Relaxed structures from a DFT study of these cases:
- bulk wurtzite Al0.75Sc0.25N; ordered alloy with zigzag chains of the rarer cation, stress-free
- bulk fcc Ni; stress-free
- a shorted capacitor of wurtzite Al0.75Sc0.25N (0001) between Ni(111) electrodes; 8 cation planes thick, ordered alloy with zigzag chains of the rarer cation, fcc Ni strained to fit the film, abrupt single-domain model

They can include metastable forms, forms that only their symmetry keeps from distorting, and reference structures, such as a clean host or a free molecule. Many lattices were held, and may come from another functional. Learned potentials proposed many of the starting structures, and made any amorphous part.

An electrode's bulk crystal (Ni, net moment 2.8 μB), relaxed in r2SCAN+rVV10 with the lattice free:
{"group": "Fm-3m", "cell": {"a": 3.469}, "sites": [["Ni", "4a", 0, 0, 0]]}

A periodic stack of film and electrode (24 Al, 32 N, 35 Ni and 8 Sc atoms, net moment 25.2 μB), relaxed in r2SCAN+rVV10 with its third lattice vector free:
99
Lattice="6.4267 0 0 -3.2458 5.5843 0 -0.0382 1.1056 30.296" pbc="T T T"
Al 1.576 2.784 0.013
Sc 3.125 5.501 0.021
Al -0.022 5.557 0.02
N 4.82 2.777 1.893
N 1.612 2.945 1.888
N 0.127 5.496 1.894
N 3.118 5.52 2.145
Sc 1.681 0.957 2.433
Al 4.813 0.928 2.539
Al 0.013 3.721 2.5
Al 3.21 3.682 2.543
N 4.713 0.992 4.408
N 3.217 3.562 4.41
N -0.013 3.701 4.414
N 1.707 0.966 4.572
Al 1.608 2.796 5.023
Al 4.811 2.768 5.017
Sc 3.156 5.542 4.96
Al 0.003 5.558 5.021
N 4.833 2.781 6.927
N 1.606 2.914 6.9
N 0.105 5.496 6.899
N 3.124 5.523 7.093
Sc 1.677 0.946 7.489
Al 4.815 0.926 7.523
Al 0.012 3.715 7.512
Al 3.212 3.683 7.524
N 4.708 0.985 9.402
N 3.21 3.562 9.402
N -0.012 3.701 9.43
N 1.698 0.96 9.61
Al 1.606 2.8 10.034
Al 4.804 2.765 10.015
Sc 3.14 5.533 9.975
Al 0.006 5.554 10.036
N 4.827 2.78 11.937
N 1.606 2.915 11.912
N 0.105 5.497 11.915
N 3.11 5.519 12.085
Sc 1.661 0.94 12.477
Al 4.815 0.923 12.539
Al 0.012 3.715 12.518
Al 3.207 3.69 12.537
N 4.724 0.979 14.421
N 3.212 3.583 14.417
N -0.005 3.7 14.436
N 1.687 0.952 14.591
Al 1.614 2.788 15.036
Al 4.81 2.772 14.999
Al -0.003 5.557 15.032
Sc 3.146 5.539 15.056
N 4.836 2.791 16.919
N 1.63 2.903 16.912
N 0.097 5.505 16.905
N 3.106 5.53 17.212
Al 0.027 3.71 17.534
Sc 1.696 0.958 17.637
Al 4.785 0.952 17.569
Al 3.233 3.67 17.598
Ni 2.85 5.554 19.586
Ni 4.206 1.566 19.877
Ni 0.084 2.381 19.872
Ni 2.372 3.142 19.878
Ni -1.755 3.953 19.856
Ni 0.515 4.771 19.864
Ni 1.944 0.774 20.054
Ni 5.609 1.277 21.83
Ni 1.915 4.493 21.834
Ni 1.452 2.103 21.931
Ni 3.747 2.888 21.877
Ni -0.383 3.694 21.878
Ni -2.248 5.264 21.882
Ni 0.085 6.075 21.938
Ni 0.552 1.019 23.892
Ni 2.838 1.821 23.902
Ni 5.137 2.611 23.875
Ni 1.001 3.418 23.891
Ni 3.285 4.207 23.895
Ni -0.856 5.006 23.904
Ni 1.456 5.802 23.888
Ni 4.197 1.539 25.878
Ni 0.1 2.352 25.924
Ni 2.384 3.124 25.929
Ni -1.755 3.932 25.911
Ni 0.555 4.721 25.878
Ni 2.826 5.557 25.879
Ni -1.327 6.33 25.938
Ni 5.54 1.342 27.854
Ni 3.763 2.801 27.938
Ni -0.314 3.706 27.925
Ni 1.983 4.466 27.867
Ni -2.288 5.275 27.918
Ni 0.046 5.967 27.877
Ni 1.474 2.048 28.06
N 4.673 2.061 29.623
N 3.15 4.644 29.61
N -0.074 4.81 29.717
N 1.626 2.054 30.067
Al 4.756 3.858 30.273
